Relaxed structures: GaSb/In0.5Al0.5As0.875Sb0.125 on GaSb(001)

Each layer is strained to the substrate's lattice, and an alloy is one quasirandom cell.

A superlattice of the two layers (Al12As21Ga24In12Sb27), relaxed in r2SCAN:
96
Lattice="8.6394 0 0 0 8.6394 0 0 0 35.5297" pbc="T T T"
Ga 0.016 4.338 0.735
Ga 4.292 4.327 0.784
Ga 0.046 8.627 0.764
Ga 4.268 8.639 0.806
Sb 2.142 4.315 2.31
Sb 6.486 4.337 2.26
Sb 6.486 8.628 2.256
Sb 2.145 0.007 2.354
Ga 2.145 2.173 3.849
Ga 6.484 2.161 3.777
Ga 2.151 6.469 3.837
Ga 6.482 6.484 3.805
Sb 4.332 2.164 5.333
Sb 4.324 6.477 5.341
Sb 8.618 2.165 5.35
Sb 8.629 6.478 5.352
Ga 4.322 0.002 6.864
Ga 8.633 0.001 6.87
Ga 4.324 4.319 6.869
Ga 8.632 4.321 6.877
Sb 2.158 0.001 8.393
Sb 6.479 -0.001 8.398
Sb 2.16 4.32 8.398
Sb 6.477 4.322 8.402
Ga 2.156 2.158 9.926
Ga 6.482 2.162 9.92
Ga 2.157 6.483 9.931
Ga 6.481 6.48 9.925
Sb 4.325 2.157 11.44
Sb 8.634 2.164 11.456
Sb 4.326 6.485 11.45
Sb 8.633 6.477 11.463
Ga 4.34 0.006 12.977
Ga 8.623 0.004 12.983
Ga 4.323 4.316 12.961
Ga 8.637 4.317 13
Sb 2.165 0.003 14.464
Sb 6.478 0.012 14.544
Sb 2.181 4.317 14.498
Sb 6.459 4.31 14.516
Ga 2.184 2.137 16.001
Ga 2.184 6.502 15.993
Ga 6.457 6.466 16.047
Ga 6.456 2.175 16.093
Sb 0.046 2.212 17.533
Sb 0.026 6.427 17.498
Sb 4.274 2.13 17.618
Sb 4.295 6.51 17.58
Al 0.157 4.335 19.094
Al 4.184 4.337 19.093
In 0.023 8.623 19.215
Al 4.298 8.621 19.218
Sb 6.492 4.308 20.421
As 6.371 0.003 20.583
As 2.169 4.411 20.553
As 2.273 8.547 20.663
Al 2.19 6.456 22.019
In 6.441 2.123 22.135
In 2.2 2.184 22.07
In 6.457 6.509 22.106
As 0.133 6.489 23.422
As 4.191 6.364 23.49
As 0.017 2.142 23.558
As 4.305 2.253 23.672
In 0.044 4.355 24.997
Al 4.287 4.374 24.97
In 0.059 8.594 25.023
In 4.282 8.565 24.978
As 6.357 4.449 26.34
As 2.299 4.338 26.457
As 6.468 8.513 26.46
As 2.194 8.616 26.569
Al 2.298 2.171 27.75
In 6.345 2.195 27.782
Al 6.434 6.442 27.823
Al 2.207 6.46 27.822
As 0.016 6.381 29.059
Sb 0.112 2.256 29.198
As 4.302 6.49 29.201
As 4.184 2.147 29.328
Al 4.186 4.365 30.548
Al 0.144 4.478 30.612
In 0.024 8.508 30.643
Al 4.272 8.591 30.618
Sb 6.469 4.343 31.912
As 2.184 4.47 32.034
As 6.359 8.613 31.967
As 2.263 8.51 32.089
In 2.169 2.174 33.447
In 6.459 2.087 33.526
Al 2.196 6.486 33.523
In 6.429 6.549 33.582
As 0.105 6.502 34.921
As 0.017 2.144 34.989
As 4.291 2.157 35.029
As 4.196 6.489 35.009
